Relaxed structures: W(110) on Al-ended Ti2AlN(0001) (211 MAX structure)

The metal film is strained to fit the substrate, and the learned potential PET-MAD placed it. DFT then relaxed the substrate's upper half and the film's two nearest planes, with the rest of the film rigid.

The substrate's slab alone (20 Al, 20 N and 40 Ti atoms), relaxed in r2SCAN+rVV10:
80
Lattice="4.4564 2.5729 0 -7.4273 12.8645 0 0 0 31.3289" pbc="T T F"
Ti -0.002 1.717 5.5
Ti 2.969 1.717 5.5
Ti -1.487 4.29 5.5
Ti 1.484 4.29 5.5
Ti -2.973 6.863 5.5
Ti -0.002 6.863 5.5
Ti -4.458 9.436 5.5
Ti -1.487 9.436 5.5
Ti -5.944 12.009 5.5
Ti -2.973 12.009 5.5
N 1.483 2.575 6.629
N 4.454 2.575 6.629
N -0.002 5.148 6.629
N 2.969 5.148 6.629
N -1.488 7.721 6.629
N 1.483 7.721 6.629
N -2.973 10.293 6.629
N -0.002 10.293 6.629
N -4.459 12.866 6.629
N -1.488 12.866 6.629
Ti 1.484 0.859 7.791
Ti -0.002 3.432 7.791
Ti 2.969 3.432 7.791
Ti -1.487 6.005 7.791
Ti 1.484 6.005 7.791
Ti -2.973 8.578 7.791
Ti -0.002 8.578 7.791
Ti -4.458 11.151 7.791
Ti -1.487 11.151 7.791
Ti -2.973 13.723 7.791
Al 0 1.715 10.035
Al 2.971 1.715 10.035
Al -1.485 4.288 10.035
Al 1.485 4.288 10.035
Al -2.971 6.861 10.035
Al 0 6.861 10.035
Al -4.456 9.434 10.035
Al -1.485 9.434 10.035
Al -5.942 12.007 10.035
Al -2.971 12.007 10.035
Ti 1.486 0.858 12.27
Ti 0 3.43 12.27
Ti 2.971 3.43 12.27
Ti -1.485 6.003 12.27
Ti 1.486 6.003 12.27
Ti -2.971 8.576 12.27
Ti 0 8.576 12.27
Ti -4.456 11.149 12.27
Ti -1.485 11.149 12.27
Ti -2.971 13.722 12.27
N 0 0 13.432
N -1.485 2.573 13.432
N 1.486 2.573 13.432
N -2.971 5.146 13.432
N 0 5.146 13.432
N -4.456 7.719 13.432
N -1.485 7.719 13.432
N -5.942 10.292 13.432
N -2.971 10.292 13.432
N -4.456 12.865 13.432
Ti 0 1.715 14.613
Ti 2.971 1.715 14.613
Ti -1.485 4.288 14.613
Ti 1.486 4.288 14.613
Ti -2.971 6.861 14.613
Ti 0 6.861 14.613
Ti -4.456 9.434 14.613
Ti -1.485 9.434 14.613
Ti -5.942 12.007 14.613
Ti -2.971 12.007 14.613
Al 1.486 0.858 16.838
Al 0 3.431 16.838
Al 2.971 3.431 16.838
Al -1.485 6.003 16.838
Al 1.486 6.003 16.838
Al -2.971 8.576 16.838
Al 0 8.576 16.838
Al -4.456 11.149 16.838
Al -1.485 11.149 16.838
Al -2.971 13.722 16.838

The strained film alone (44 W atoms), relaxed in r2SCAN+rVV10:
44
Lattice="4.4564 2.5729 0 -7.4273 12.8645 0 0 0 31.3289" pbc="T T F"
W -0.356 2.175 19.145
W 2.75 2.409 19.145
W -2.112 4.28 19.145
W 0.994 4.514 19.145
W -0.761 6.619 19.145
W -2.517 8.724 19.145
W 0.589 8.958 19.145
W -4.272 10.829 19.145
W -1.166 11.063 19.145
W -6.028 12.934 19.145
W -2.922 13.168 19.145
W 1.201 2.291 21.323
W 4.307 2.525 21.323
W -0.554 4.396 21.323
W 2.552 4.63 21.323
W -2.31 6.502 21.323
W 0.796 6.736 21.323
W -4.065 8.607 21.323
W -0.959 8.841 21.323
W -5.821 10.712 21.323
W -2.715 10.946 21.323
W -4.471 13.051 21.323
W -0.352 2.174 23.584
W 2.754 2.408 23.584
W -2.107 4.279 23.584
W 0.999 4.513 23.584
W -0.757 6.618 23.584
W -2.512 8.723 23.584
W 0.594 8.957 23.584
W -4.268 10.829 23.584
W -1.162 11.062 23.584
W -6.023 12.934 23.584
W -2.917 13.167 23.584
W 1.201 2.291 25.819
W 4.307 2.525 25.819
W -0.554 4.396 25.819
W 2.552 4.63 25.819
W -2.31 6.501 25.819
W 0.796 6.735 25.819
W -4.065 8.606 25.819
W -0.959 8.84 25.819
W -5.821 10.711 25.819
W -2.715 10.945 25.819
W -4.47 13.05 25.819
